Relaxed structures from a DFT study of the reaction N-HfCl3* + N2H4 → N-HfCl2(NHNH2)* + HCl (co-reactant's ligand exchange; following N-H* + HfCl4 → N-HfCl3* + HCl; the grafted Hf is bonded to one N and three NH2 of the surface) on β-Si3N4(0001) with 6.0 NH2 and 6.0 NH per nm²

They can include metastable forms and reference structures, such as a clean host or a free molecule. Learned potentials proposed many of the starting structures, and made any amorphous part.

A slab (Cl3H44HfN69Si45), relaxed in r2SCAN+rVV10 with the first 60 atoms held:
162
Lattice="13.1581 0 0 -6.5791 11.3953 0 0 0 22.5" pbc="T T F"
H 10.907 0.976 6
H 6.859 1.361 6
H 1.971 1.461 6
H 4.328 4.775 6
H 0.28 5.159 6
H 8.55 5.26 6
H -2.251 8.573 6
H 6.859 8.958 6
H 1.971 9.058 6
H 4.546 1.866 6.36
H -0.657 2.727 6.36
H 9.269 3.005 6.359
H -2.033 5.664 6.36
H 5.922 6.525 6.36
H 2.689 6.803 6.359
H 4.546 9.463 6.36
H -0.657 10.323 6.36
H -3.89 10.602 6.359
N 8.772 0 7.197
Si 10.487 0.212 7.197
Si 7.731 1.379 7.197
Si 1.52 2.207 7.197
N -0.203 2.392 7.197
N 4.609 2.426 7.197
N 8.752 2.779 7.197
N 2.193 3.798 7.197
Si 3.908 4.011 7.197
Si 1.152 5.177 7.197
Si 8.099 6.006 7.197
N -1.97 6.225 7.197
N 6.376 6.191 7.197
N 2.173 6.577 7.197
N -4.386 7.597 7.197
Si -2.672 7.809 7.197
Si 7.731 8.975 7.197
Si 1.52 9.804 7.197
N -0.203 9.989 7.197
N 4.609 10.023 7.197
N -4.406 10.375 7.197
N 4.386 0 8.649
N 10.985 1.02 8.649
N 1.97 1.372 8.649
N 6.783 1.406 8.649
Si 5.059 1.591 8.649
Si -1.152 2.42 8.649
Si 9.251 3.586 8.649
N -2.193 3.799 8.649
N 4.406 4.818 8.649
N 0.203 5.205 8.649
N 8.549 5.171 8.649
Si -1.52 5.389 8.649
Si 5.427 6.218 8.649
Si 2.672 7.384 8.649
N 4.386 7.597 8.649
N -2.173 8.617 8.649
N 1.97 8.969 8.649
N 6.782 9.003 8.649
Si 5.059 9.188 8.649
Si -1.152 10.017 8.649
Si -3.908 11.183 8.649
N 8.77 -0.001 10.112
Si 10.488 0.198 10.079
Si 7.737 1.39 10.1
Si 1.512 2.207 10.104
N -0.213 2.403 10.09
N 4.61 2.404 10.095
N 8.756 2.796 10.097
N 2.194 3.797 10.124
Si 3.913 3.995 10.103
Si 1.16 5.185 10.101
Si 8.088 6.012 10.1
N -1.96 6.216 10.095
N 6.362 6.188 10.098
N 2.181 6.588 10.093
N -4.386 7.602 10.124
Si -2.665 7.801 10.104
Si 7.732 8.987 10.1
Si 1.508 9.804 10.095
N -0.218 9.982 10.102
N 4.613 10.008 10.107
N -4.402 10.389 10.101
N 10.966 1.052 11.503
N 6.791 1.414 11.548
Si -1.158 2.43 11.545
Si 9.249 3.615 11.55
N 1.981 8.973 11.543
N 6.78 8.994 11.55
N 1.953 1.374 11.56
Si 5.071 1.572 11.554
N 4.404 4.792 11.558
N 0.22 5.226 11.557
N 8.543 5.191 11.554
Si -1.498 5.4 11.56
Si 5.408 6.198 11.553
Si 2.676 7.39 11.551
N -2.168 8.596 11.563
Si 5.058 9.194 11.598
Si -1.15 9.99 11.576
Si -3.92 11.193 11.571
N -2.191 3.815 11.653
N 4.386 7.592 11.65
N -2.192 11.375 11.67
Si 10.462 0.231 12.913
N -0.172 2.4 12.944
N 4.581 2.435 12.938
N 8.725 2.754 12.931
N 6.419 6.193 12.931
N -2.003 6.262 12.947
N 2.19 6.524 12.95
Si 7.71 1.38 13.016
Si 1.532 2.2 13.031
Si 3.898 3.993 13.022
Si 1.149 5.16 13.022
Si 8.112 6.001 13.024
Si -2.681 7.827 13.03
Si 7.718 8.938 12.987
Si 1.584 9.825 12.988
N -0.124 9.971 12.962
N 4.601 10.083 12.982
N -4.454 10.327 12.955
N 8.771 0.029 13.088
N 2.189 3.794 13.155
N 8.771 7.587 13.157
H 4.194 1.806 13.641
H -0.497 3.087 13.625
H 2.979 6.433 13.592
H -0.461 10.65 13.645
H 9.342 2.912 13.717
H -2.364 5.624 13.653
H -3.721 10.32 13.663
H 5.905 6.486 13.754
N 2.097 1.404 14.449
N 4.335 4.828 14.45
N 0.151 5.077 14.427
H 2.179 8.049 14.406
N -2.277 8.732 14.437
N 2.278 9.061 14.415
N 10.992 0.79 14.471
H 11.923 1.188 14.529
N 6.781 1.254 14.454
N 8.624 5.196 14.465
N 6.732 8.955 14.464
H -0.468 5.853 14.61
H -1.308 8.933 14.628
H 1.669 0.529 14.718
H 6.102 1.959 14.691
H 8.18 4.322 14.706
H 5.286 4.905 14.767
H 6.715 8.035 14.896
H 10.369 1.221 15.14
H 7.222 9.539 15.149
Hf 4.576 9.84 15.07
H 3.696 4.838 15.229
H 7.277 0.909 15.267
H 2.145 2.009 15.258
H 0.633 4.797 15.271
H 8.682 5.795 15.278
H -2.779 8.492 15.28
H 1.843 9.408 15.27
Cl 4.533 7.616 16.066
Cl 6.256 10.921 16.579
Cl 2.947 10.768 16.755

A slab (Cl3H44HfN69Si45), relaxed in r2SCAN+rVV10 with the first 60 atoms held:
162
Lattice="13.1581 0 0 -6.5791 11.3953 0 0 0 22.5" pbc="T T F"
H 10.907 0.976 6
H 6.859 1.361 6
H 1.971 1.461 6
H 4.328 4.775 6
H 0.28 5.159 6
H 8.55 5.26 6
H -2.251 8.573 6
H 6.859 8.958 6
H 1.971 9.058 6
H 4.546 1.866 6.36
H -0.657 2.727 6.36
H 9.268 3.005 6.359
H -2.033 5.664 6.36
H 5.922 6.525 6.36
H 2.69 6.803 6.359
H 4.546 9.463 6.36
H -0.657 10.323 6.36
H -3.89 10.602 6.359
N 8.772 0 7.197
Si 10.487 0.212 7.197
Si 7.731 1.378 7.197
Si 1.52 2.207 7.197
N -0.203 2.392 7.197
N 4.609 2.426 7.197
N 8.752 2.779 7.197
N 2.193 3.798 7.197
Si 3.908 4.011 7.197
Si 1.152 5.177 7.197
Si 8.099 6.006 7.197
N -1.97 6.225 7.197
N 6.376 6.19 7.197
N 2.173 6.577 7.197
N -4.386 7.597 7.197
Si -2.672 7.809 7.197
Si 7.731 8.975 7.197
Si 1.52 9.804 7.197
N -0.203 9.989 7.197
N 4.609 10.023 7.197
N -4.406 10.375 7.197
N 4.386 0 8.649
N 10.985 1.02 8.649
N 1.97 1.372 8.649
N 6.782 1.406 8.649
Si 5.059 1.591 8.649
Si -1.152 2.42 8.649
Si 9.251 3.586 8.649
N -2.193 3.798 8.649
N 4.406 4.818 8.649
N 0.203 5.205 8.649
N 8.549 5.171 8.649
Si -1.52 5.39 8.649
Si 5.427 6.218 8.649
Si 2.672 7.384 8.649
N 4.386 7.597 8.649
N -2.173 8.617 8.649
N 1.97 8.969 8.649
N 6.782 9.003 8.649
Si 5.059 9.188 8.649
Si -1.152 10.017 8.649
Si -3.908 11.183 8.649
N 8.772 0.003 10.112
Si 10.493 0.202 10.1
Si 7.737 1.389 10.095
Si 1.503 2.21 10.103
N -0.223 2.402 10.096
N 4.614 2.414 10.093
N 8.753 2.795 10.102
N 2.191 3.799 10.124
Si 3.91 4 10.101
Si 1.155 5.185 10.104
Si 8.088 6.005 10.104
N -1.96 6.215 10.101
N 6.363 6.186 10.095
N 2.188 6.579 10.091
N -4.381 7.595 10.125
Si -2.663 7.803 10.1
Si 7.741 8.982 10.1
Si 1.506 9.81 10.08
N -0.218 9.993 10.107
N 4.622 10.011 10.098
N -4.401 10.389 10.098
N 10.988 1.01 11.548
N 6.78 1.395 11.543
Si 2.684 7.385 11.546
N 2.007 8.969 11.503
Si 5.086 9.174 11.55
N 1.948 1.387 11.559
Si 5.062 1.584 11.553
Si -1.175 2.42 11.555
Si 9.227 3.598 11.576
N 4.415 4.793 11.558
N 0.214 5.219 11.56
N 8.528 5.177 11.563
Si -1.505 5.396 11.571
Si 5.426 6.194 11.56
N -2.181 8.624 11.55
N 6.802 8.997 11.554
Si -1.145 10.015 11.599
Si -3.916 11.209 11.553
N 4.381 0.002 11.652
N 10.948 3.808 11.67
N 4.399 7.586 11.653
N -0.182 2.414 12.938
N 6.424 6.2 12.946
N 2.165 6.547 12.944
Si 1.549 9.817 12.913
N 4.602 10.06 12.931
N -4.429 10.337 12.932
Si 10.499 0.231 13.016
Si 7.717 1.313 12.988
Si 1.509 2.224 13.022
N 4.555 2.438 12.951
N 8.698 2.719 12.962
Si 3.895 4.022 13.023
Si 1.14 5.171 13.031
Si 8.119 6.005 13.03
N -1.988 6.291 12.956
Si -2.698 7.84 12.988
Si 7.718 8.966 13.025
N -0.147 9.967 12.981
N 2.22 11.382 13.088
N 2.191 3.805 13.156
N 8.764 7.602 13.157
H 4.083 1.801 13.595
H 9.455 2.671 13.645
H -0.531 3.064 13.641
H 2.922 6.484 13.626
H -2.363 5.66 13.663
H 6.051 6.829 13.653
H 4.433 9.447 13.718
H -3.919 10.636 13.755
N 6.711 1.094 14.416
N 2.014 1.427 14.449
H 5.884 1.684 14.408
N 4.322 4.928 14.428
N 0.166 5.08 14.449
N 8.701 5.203 14.437
N 10.856 1.098 14.453
H 1.647 8.072 14.528
N -2.191 8.688 14.465
N 6.761 8.921 14.463
N 1.766 9.078 14.471
H 8.39 4.263 14.629
H 5.304 5.075 14.611
H 11.807 1.336 14.686
H -0.379 5.888 14.714
H 6.229 9.742 14.71
H 1.602 0.565 14.765
H -2.979 9.166 14.892
H 2.451 9.403 15.14
Hf -0.344 10.108 15.07
H 2.332 1.978 15.23
H -1.936 7.972 15.151
H 10.312 0.841 15.268
H 7.23 1.296 15.271
H 3.84 4.648 15.272
H 0.666 4.74 15.26
H 8.746 5.757 15.28
H 7.239 8.554 15.276
Cl -2.242 11.266 16.066
Cl -0.25 8.112 16.578
Cl 1.275 11.053 16.757

A slab (Cl3H48HfN71Si45), relaxed in r2SCAN+rVV10 with the first 60 atoms held:
168
Lattice="13.1581 0 0 -6.5791 11.3953 0 0 0 25" pbc="T T F"
H 10.907 0.976 6
H 6.859 1.361 6
H 1.971 1.461 6
H 4.328 4.775 6
H 0.28 5.159 6
H 8.55 5.26 6
H -2.251 8.573 6
H 6.859 8.958 6
H 1.971 9.058 6
H 4.546 1.866 6.36
H -0.657 2.727 6.36
H 9.268 3.005 6.359
H -2.033 5.664 6.36
H 5.922 6.525 6.36
H 2.69 6.803 6.359
H 4.546 9.463 6.36
H -0.657 10.323 6.36
H -3.89 10.602 6.359
N 8.772 0 7.197
Si 10.487 0.212 7.197
Si 7.731 1.378 7.197
Si 1.52 2.207 7.197
N -0.203 2.392 7.197
N 4.609 2.426 7.197
N 8.752 2.779 7.197
N 2.193 3.798 7.197
Si 3.908 4.011 7.197
Si 1.152 5.177 7.197
Si 8.099 6.006 7.197
N -1.97 6.225 7.197
N 6.376 6.19 7.197
N 2.173 6.577 7.197
N -4.386 7.597 7.197
Si -2.672 7.809 7.197
Si 7.731 8.975 7.197
Si 1.52 9.804 7.197
N -0.203 9.989 7.197
N 4.609 10.023 7.197
N -4.406 10.375 7.197
N 4.386 0 8.649
N 10.985 1.02 8.649
N 1.97 1.372 8.649
N 6.782 1.406 8.649
Si 5.059 1.591 8.649
Si -1.152 2.42 8.649
Si 9.251 3.586 8.649
N -2.193 3.798 8.649
N 4.406 4.818 8.649
N 0.203 5.205 8.649
N 8.549 5.171 8.649
Si -1.52 5.39 8.649
Si 5.427 6.218 8.649
Si 2.672 7.384 8.649
N 4.386 7.597 8.649
N -2.173 8.617 8.649
N 1.97 8.969 8.649
N 6.782 9.003 8.649
Si 5.059 9.188 8.649
Si -1.152 10.017 8.649
Si -3.908 11.183 8.649
N 8.775 0.004 10.111
Si 10.496 0.201 10.102
Si 7.738 1.39 10.095
Si 1.504 2.212 10.103
N -0.223 2.402 10.097
N 4.616 2.417 10.091
N 8.755 2.796 10.103
N 2.192 3.799 10.12
Si 3.912 4.002 10.106
Si 1.156 5.181 10.102
Si 8.088 6.005 10.105
N -1.961 6.214 10.102
N 6.363 6.186 10.096
N 2.189 6.577 10.09
N -4.381 7.596 10.128
Si -2.662 7.803 10.101
Si 7.74 8.982 10.101
Si 1.506 9.813 10.073
N -0.218 9.998 10.103
N 4.624 10.009 10.102
N -4.403 10.389 10.099
N 6.783 1.395 11.543
Si 5.063 1.589 11.55
Si 2.686 7.386 11.539
N -2.174 8.626 11.549
N 2.006 8.971 11.492
N 4.376 0.01 11.64
N 10.993 1.003 11.553
N 1.947 1.39 11.56
Si -1.17 2.416 11.559
Si 9.229 3.597 11.578
N 4.415 4.79 11.564
N 0.215 5.216 11.557
N 8.535 5.179 11.563
Si -1.503 5.392 11.57
Si 5.425 6.188 11.564
N 6.804 8.999 11.56
Si 5.085 9.173 11.558
Si -1.151 10.028 11.59
Si -3.918 11.214 11.552
N 10.951 3.805 11.673
N 4.4 7.584 11.658
N -0.176 2.408 12.944
N 4.57 2.443 12.947
N 6.438 6.211 12.941
N 2.155 6.548 12.935
Si 1.535 9.824 12.893
N 4.597 10.048 12.946
N -4.422 10.34 12.934
Si 10.501 0.224 13.021
Si 7.718 1.312 12.988
Si 1.519 2.229 13.026
N 8.699 2.717 12.964
Si 3.901 4.02 13.049
Si 1.142 5.165 13.027
Si 8.13 6.011 13.029
N -1.979 6.289 12.956
Si -2.681 7.841 12.989
Si 7.73 8.967 13.022
N -0.156 10.005 12.968
N 2.194 3.81 13.14
N 2.221 11.379 13.088
N -4.379 7.608 13.165
H 4.125 1.808 13.61
H 9.458 2.664 13.645
H -0.527 3.057 13.648
H -2.36 5.659 13.662
H 2.839 6.604 13.684
H 6.064 6.829 13.655
H 4.385 9.44 13.731
H -3.927 10.658 13.76
H 1.48 8.035 14.346
N 6.723 1.094 14.431
H 5.899 1.69 14.434
N 8.71 5.205 14.436
N 1.687 9.029 14.426
N 10.852 1.098 14.457
N 2.031 1.447 14.458
N 4.382 4.755 14.509
N 0.182 5.08 14.453
N -2.151 8.679 14.466
N 6.78 8.93 14.48
H 8.398 4.264 14.622
H 5.353 4.993 14.638
H 11.804 1.339 14.687
H -0.379 5.877 14.719
H 6.225 9.758 14.661
H 1.615 0.602 14.81
H -2.925 9.179 14.895
H 2.513 9.132 15.02
H 3.777 5.319 15.092
Hf -0.309 10.123 15.063
H 2.42 2.002 15.204
H -1.909 7.961 15.153
H 10.319 0.813 15.27
H 7.257 1.309 15.274
H 0.694 4.744 15.259
H 8.747 5.758 15.28
H 7.35 8.717 15.291
H 4.863 7.923 15.715
N 3.979 8.254 16.088
Cl -2.224 11.241 16.094
N 3.145 7.114 16.368
H 2.192 7.459 16.484
Cl -0.248 8.126 16.639
Cl 1.35 11.026 16.732
H 4.167 8.796 16.927
H 3.401 6.693 17.258

A slab (Cl3H48HfN71Si45), relaxed in r2SCAN+rVV10 with the first 60 atoms held:
168
Lattice="13.1581 0 0 -6.5791 11.3953 0 0 0 25" pbc="T T F"
H 10.907 0.976 6
H 6.859 1.361 6
H 1.971 1.461 6
H 4.328 4.775 6
H 0.28 5.159 6
H 8.55 5.26 6
H -2.251 8.573 6
H 6.859 8.958 6
H 1.971 9.058 6
H 4.546 1.866 6.36
H -0.657 2.727 6.36
H 9.268 3.005 6.359
H -2.033 5.664 6.36
H 5.922 6.525 6.36
H 2.69 6.803 6.359
H 4.546 9.463 6.36
H -0.657 10.323 6.36
H -3.89 10.602 6.359
N 8.772 0 7.197
Si 10.487 0.212 7.197
Si 7.731 1.378 7.197
Si 1.52 2.207 7.197
N -0.203 2.392 7.197
N 4.609 2.426 7.197
N 8.752 2.779 7.197
N 2.193 3.798 7.197
Si 3.908 4.011 7.197
Si 1.152 5.177 7.197
Si 8.099 6.006 7.197
N -1.97 6.225 7.197
N 6.376 6.19 7.197
N 2.173 6.577 7.197
N -4.386 7.597 7.197
Si -2.672 7.809 7.197
Si 7.731 8.975 7.197
Si 1.52 9.804 7.197
N -0.203 9.989 7.197
N 4.609 10.023 7.197
N -4.406 10.375 7.197
N 4.386 0 8.649
N 10.985 1.02 8.649
N 1.97 1.372 8.649
N 6.782 1.406 8.649
Si 5.059 1.591 8.649
Si -1.152 2.42 8.649
Si 9.251 3.586 8.649
N -2.193 3.798 8.649
N 4.406 4.818 8.649
N 0.203 5.205 8.649
N 8.549 5.171 8.649
Si -1.52 5.39 8.649
Si 5.427 6.218 8.649
Si 2.672 7.384 8.649
N 4.386 7.597 8.649
N -2.173 8.617 8.649
N 1.97 8.969 8.649
N 6.782 9.003 8.649
Si 5.059 9.188 8.649
Si -1.152 10.017 8.649
Si -3.908 11.183 8.649
N 8.776 0.005 10.115
Si 10.497 0.204 10.102
Si 7.739 1.39 10.096
Si 1.506 2.212 10.106
N -0.222 2.404 10.101
N 4.614 2.414 10.096
N 8.757 2.796 10.104
N 2.191 3.801 10.123
Si 3.911 4.002 10.103
Si 1.153 5.185 10.105
Si 8.087 6.004 10.104
N -1.959 6.217 10.105
N 6.362 6.18 10.094
N 2.186 6.579 10.091
N -4.382 7.592 10.113
Si -2.667 7.802 10.096
Si 7.736 8.975 10.096
Si 1.511 9.812 10.079
N -0.214 9.997 10.1
N 4.618 10.01 10.097
N -4.405 10.385 10.097
N 6.782 1.388 11.544
Si 5.064 1.579 11.55
Si 2.681 7.383 11.546
N -2.192 8.635 11.536
N 2.006 8.969 11.504
N 6.786 8.954 11.534
Si 5.08 9.164 11.544
N 4.376 0.002 11.644
N 10.995 1.013 11.552
N 1.958 1.396 11.57
Si -1.172 2.428 11.564
Si 9.229 3.605 11.577
N 4.417 4.79 11.561
N 0.213 5.225 11.563
N 8.533 5.181 11.562
Si -1.506 5.413 11.585
Si 5.43 6.193 11.563
Si -1.149 10.019 11.579
Si -3.927 11.202 11.555
N -2.207 3.82 11.682
N 4.392 7.579 11.653
N 6.428 6.197 12.949
Si 1.54 9.817 12.912
N 4.606 10.055 12.927
N -4.48 10.361 12.932
Si 10.499 0.224 13.013
Si 7.724 1.314 12.988
Si 1.508 2.237 13.026
N -0.184 2.434 12.961
N 4.567 2.441 12.951
N 8.7 2.718 12.954
Si 3.899 4.024 13.027
Si 1.144 5.176 13.029
Si 8.127 6.011 13.035
N -1.971 6.321 12.98
N 2.164 6.553 12.952
Si -2.691 7.867 12.991
Si 7.707 8.961 13.005
N -0.154 9.969 12.96
N 2.197 3.811 13.139
N -4.386 7.611 13.132
N 2.222 11.375 13.088
H -0.508 3.147 13.617
H 2.928 6.485 13.626
H 4.277 1.802 13.683
H 9.444 2.685 13.65
H -2.375 5.692 13.676
H 6.059 6.828 13.657
H 4.462 9.447 13.723
H -4.621 11.035 13.699
H -2.921 9.769 14.042
N -2.317 8.98 14.332
N 6.767 1.078 14.442
N 10.851 1.096 14.449
N 4.322 4.915 14.439
N 0.169 5.069 14.446
N 8.711 5.216 14.436
N 1.817 1.327 14.462
H 1.613 8.06 14.506
N 6.761 8.905 14.453
N 1.716 9.07 14.476
H 11.787 1.411 14.639
H 6.001 1.727 14.572
H 8.393 4.278 14.621
H 5.302 5.078 14.62
H -0.378 5.879 14.705
H 6.258 9.743 14.709
H 2.676 1.341 14.996
Hf -0.417 10.049 15.033
H 1.033 1.23 15.09
H 7.328 8.59 15.232
H -2.803 8.652 15.185
H 2.391 9.388 15.158
H 10.344 0.828 15.282
H 7.355 1.142 15.276
H 3.841 4.624 15.28
H 0.689 4.749 15.254
H 8.791 5.76 15.294
Cl 4.386 0.001 16.118
Cl -0.443 7.964 16.392
H -2.624 6.58 16.623
Cl 1.166 10.899 16.839
N -3.699 8.199 16.915
N -3.536 6.772 17.03
H -4.628 8.424 17.248
H -3.034 8.702 17.5
H -3.456 6.5 18.008

A slab (Cl3H48HfN71Si45), relaxed in r2SCAN+rVV10 with the first 60 atoms held:
168
Lattice="13.1581 0 0 -6.5791 11.3953 0 0 0 25" pbc="T T F"
H 10.907 0.976 6
H 6.859 1.361 6
H 1.971 1.461 6
H 4.328 4.775 6
H 0.28 5.159 6
H 8.55 5.26 6
H -2.251 8.573 6
H 6.859 8.958 6
H 1.971 9.058 6
H 4.546 1.866 6.36
H -0.657 2.727 6.36
H 9.268 3.005 6.359
H -2.033 5.664 6.36
H 5.922 6.525 6.36
H 2.69 6.803 6.359
H 4.546 9.463 6.36
H -0.657 10.323 6.36
H -3.89 10.602 6.359
N 8.772 0 7.197
Si 10.487 0.212 7.197
Si 7.731 1.378 7.197
Si 1.52 2.207 7.197
N -0.203 2.392 7.197
N 4.609 2.426 7.197
N 8.752 2.779 7.197
N 2.193 3.798 7.197
Si 3.908 4.011 7.197
Si 1.152 5.177 7.197
Si 8.099 6.006 7.197
N -1.97 6.225 7.197
N 6.376 6.19 7.197
N 2.173 6.577 7.197
N -4.386 7.597 7.197
Si -2.672 7.809 7.197
Si 7.731 8.975 7.197
Si 1.52 9.804 7.197
N -0.203 9.989 7.197
N 4.609 10.023 7.197
N -4.406 10.375 7.197
N 4.386 0 8.649
N 10.985 1.02 8.649
N 1.97 1.372 8.649
N 6.782 1.406 8.649
Si 5.059 1.591 8.649
Si -1.152 2.42 8.649
Si 9.251 3.586 8.649
N -2.193 3.798 8.649
N 4.406 4.818 8.649
N 0.203 5.205 8.649
N 8.549 5.171 8.649
Si -1.52 5.39 8.649
Si 5.427 6.218 8.649
Si 2.672 7.384 8.649
N 4.386 7.597 8.649
N -2.173 8.617 8.649
N 1.97 8.969 8.649
N 6.782 9.003 8.649
Si 5.059 9.188 8.649
Si -1.152 10.017 8.649
Si -3.908 11.183 8.649
N 8.773 0.002 10.11
Si 10.495 0.199 10.1
Si 7.739 1.389 10.095
Si 1.502 2.21 10.103
N -0.224 2.403 10.097
N 4.616 2.417 10.093
N 8.754 2.796 10.103
N 2.191 3.798 10.125
Si 3.909 4 10.1
Si 1.154 5.184 10.104
Si 8.09 6.006 10.105
N -1.96 6.215 10.102
N 6.363 6.185 10.098
N 2.189 6.576 10.089
N -4.381 7.595 10.123
Si -2.663 7.804 10.101
Si 7.739 8.982 10.105
Si 1.505 9.811 10.075
N -0.219 9.994 10.105
N 4.624 10.008 10.102
N -4.402 10.388 10.095
N 10.986 1.009 11.548
N 6.783 1.398 11.544
Si 5.066 1.584 11.549
Si 2.684 7.385 11.541
N 2.001 8.965 11.494
Si -3.912 11.21 11.545
N 4.384 0.006 11.639
N 1.949 1.388 11.557
Si -1.177 2.419 11.555
Si 9.225 3.599 11.579
N 4.411 4.793 11.56
N 0.213 5.216 11.56
N 8.526 5.178 11.566
Si -1.507 5.397 11.573
Si 5.424 6.195 11.56
N -2.179 8.623 11.551
N 6.808 8.996 11.563
Si 5.092 9.175 11.56
Si -1.148 10.017 11.595
N 10.946 3.809 11.673
N 4.398 7.585 11.659
N -0.182 2.411 12.938
N 2.168 6.533 12.935
Si 1.541 9.818 12.9
N 4.584 10.053 12.935
N -4.407 10.337 12.919
Si 10.495 0.226 13.014
Si 7.719 1.313 12.99
Si 1.508 2.212 13.025
N 4.561 2.433 12.953
N 8.697 2.721 12.966
Si 3.891 4.011 13.015
Si 1.138 5.16 13.028
Si 8.121 6.008 13.034
N 6.421 6.189 12.952
N -1.986 6.294 12.959
Si -2.699 7.844 12.993
Si 7.733 8.978 13.047
N -0.154 9.979 12.977
N 2.217 11.38 13.081
N 2.191 3.795 13.162
N 8.763 7.599 13.15
H 4.088 1.792 13.593
H 9.456 2.669 13.647
H -0.533 3.056 13.645
H 2.921 6.48 13.619
H -2.362 5.664 13.666
H 5.996 6.717 13.707
H -3.915 10.644 13.749
H 4.435 9.475 13.756
N 6.728 1.084 14.428
H 5.894 1.664 14.438
N 4.331 4.895 14.449
N 0.171 5.08 14.45
N 8.695 5.211 14.446
H 1.563 8.045 14.417
N 1.733 9.047 14.439
N 10.851 1.096 14.452
N 2.012 1.411 14.45
N -2.191 8.692 14.474
N 6.917 9.132 14.539
H 8.398 4.267 14.639
H 5.326 4.96 14.625
H 6.253 9.892 14.589
H 11.804 1.328 14.684
H -0.382 5.884 14.71
H 1.614 0.54 14.761
H -2.987 9.166 14.896
H 2.541 9.24 15.029
H 6.569 8.349 15.081
Hf -0.321 10.095 15.07
H 2.327 1.958 15.235
H -1.951 7.971 15.16
H 10.317 0.809 15.265
H 7.257 1.286 15.276
H 3.871 4.51 15.267
H 0.671 4.744 15.262
H 8.729 5.773 15.285
H 4.238 6.999 15.579
Cl -2.19 11.278 16.094
N 4.795 7.583 16.196
N 4.191 8.887 16.252
Cl -0.238 8.095 16.588
H 4.902 9.536 16.569
Cl 1.332 11.023 16.758
H 3.433 8.931 16.932
H 4.798 7.139 17.11

A slab (Cl3H48HfN71Si45), relaxed in r2SCAN+rVV10 with the first 60 atoms held:
168
Lattice="13.1581 0 0 -6.5791 11.3953 0 0 0 25" pbc="T T F"
H 10.907 0.976 6
H 6.859 1.361 6
H 1.971 1.461 6
H 4.328 4.775 6
H 0.28 5.159 6
H 8.55 5.26 6
H -2.251 8.573 6
H 6.859 8.958 6
H 1.971 9.058 6
H 4.546 1.866 6.36
H -0.657 2.727 6.36
H 9.268 3.005 6.359
H -2.033 5.664 6.36
H 5.922 6.525 6.36
H 2.69 6.803 6.359
H 4.546 9.463 6.36
H -0.657 10.323 6.36
H -3.89 10.602 6.359
N 8.772 0 7.197
Si 10.487 0.212 7.197
Si 7.731 1.378 7.197
Si 1.52 2.207 7.197
N -0.203 2.392 7.197
N 4.609 2.426 7.197
N 8.752 2.779 7.197
N 2.193 3.798 7.197
Si 3.908 4.011 7.197
Si 1.152 5.177 7.197
Si 8.099 6.006 7.197
N -1.97 6.225 7.197
N 6.376 6.19 7.197
N 2.173 6.577 7.197
N -4.386 7.597 7.197
Si -2.672 7.809 7.197
Si 7.731 8.975 7.197
Si 1.52 9.804 7.197
N -0.203 9.989 7.197
N 4.609 10.023 7.197
N -4.406 10.375 7.197
N 4.386 0 8.649
N 10.985 1.02 8.649
N 1.97 1.372 8.649
N 6.782 1.406 8.649
Si 5.059 1.591 8.649
Si -1.152 2.42 8.649
Si 9.251 3.586 8.649
N -2.193 3.798 8.649
N 4.406 4.818 8.649
N 0.203 5.205 8.649
N 8.549 5.171 8.649
Si -1.52 5.39 8.649
Si 5.427 6.218 8.649
Si 2.672 7.384 8.649
N 4.386 7.597 8.649
N -2.173 8.617 8.649
N 1.97 8.969 8.649
N 6.782 9.003 8.649
Si 5.059 9.188 8.649
Si -1.152 10.017 8.649
Si -3.908 11.183 8.649
N 8.774 0.004 10.114
Si 10.495 0.202 10.1
Si 7.738 1.39 10.096
Si 1.506 2.21 10.107
N -0.222 2.402 10.1
N 4.614 2.416 10.094
N 8.756 2.796 10.104
N 2.192 3.799 10.124
Si 3.911 4.002 10.102
Si 1.154 5.184 10.105
Si 8.087 6.006 10.102
N -1.958 6.217 10.103
N 6.361 6.181 10.096
N 2.186 6.579 10.091
N -4.383 7.594 10.112
Si -2.668 7.803 10.094
Si 7.736 8.978 10.1
Si 1.509 9.811 10.079
N -0.214 9.997 10.101
N 4.617 10.01 10.097
N -4.403 10.387 10.099
N 6.781 1.393 11.544
Si 5.063 1.582 11.548
Si 2.68 7.383 11.547
N -2.189 8.637 11.533
N 2.005 8.969 11.504
N 6.788 8.967 11.543
Si 5.08 9.166 11.546
N 4.38 0.005 11.641
N 10.989 1.012 11.55
N 1.954 1.394 11.572
Si -1.176 2.426 11.559
Si 9.226 3.606 11.578
N 4.418 4.788 11.562
N 0.214 5.219 11.562
N 8.533 5.183 11.558
Si -1.505 5.408 11.58
Si 5.43 6.192 11.566
Si -1.148 10.02 11.582
Si -3.922 11.203 11.557
N 10.949 3.817 11.679
N 4.393 7.579 11.656
Si 1.539 9.82 12.91
N 4.589 10.055 12.925
N -4.456 10.353 12.938
Si 10.492 0.229 13.012
Si 7.717 1.321 12.991
Si 1.501 2.235 13.03
N -0.19 2.419 12.954
N 4.561 2.438 12.951
N 8.689 2.73 12.961
Si 3.896 4.022 13.027
Si 1.14 5.172 13.033
Si 8.129 6.018 13.025
N 6.429 6.193 12.954
N -1.968 6.319 12.968
N 2.162 6.549 12.951
Si -2.692 7.861 12.978
Si 7.706 8.968 13.021
N -0.156 9.962 12.968
N 2.194 3.806 13.146
N -4.386 7.616 13.121
N 2.214 11.382 13.088
H -0.525 3.109 13.628
H 2.926 6.478 13.625
H 4.222 1.786 13.651
H 9.431 2.702 13.661
H -2.346 5.693 13.679
H 6.076 6.843 13.655
H 4.409 9.44 13.709
H -4.509 11.008 13.724
H -2.964 9.657 14.233
N 6.745 1.084 14.435
N 4.315 4.921 14.435
N 0.165 5.068 14.448
N 8.737 5.253 14.437
N -2.29 8.894 14.376
N 10.842 1.097 14.452
N 1.834 1.365 14.479
H 5.963 1.721 14.531
H 1.629 8.059 14.497
N 6.757 8.923 14.458
N 1.727 9.069 14.473
H 5.292 5.102 14.613
H 6.172 9.727 14.634
H 11.779 1.397 14.662
H 8.406 4.345 14.72
H -0.378 5.875 14.725
H 1.059 0.965 14.986
Hf -0.39 10.04 15.047
H 2.608 1.539 15.102
H 8.898 5.878 15.217
H -2.643 8.386 15.199
H 2.407 9.386 15.152
H 10.323 0.825 15.277
H 7.316 1.175 15.277
H 3.833 4.645 15.279
H 0.669 4.713 15.251
H 7.292 8.716 15.302
Cl -2.198 11.366 16.121
Cl -0.384 8.005 16.457
H -3.923 9.618 16.643
Cl 1.202 10.946 16.811
N -3.743 7.652 16.872
N -4.483 8.876 17.059
H 8.821 6.902 17.204
H -2.89 7.638 17.429
H -4.542 9.109 18.048
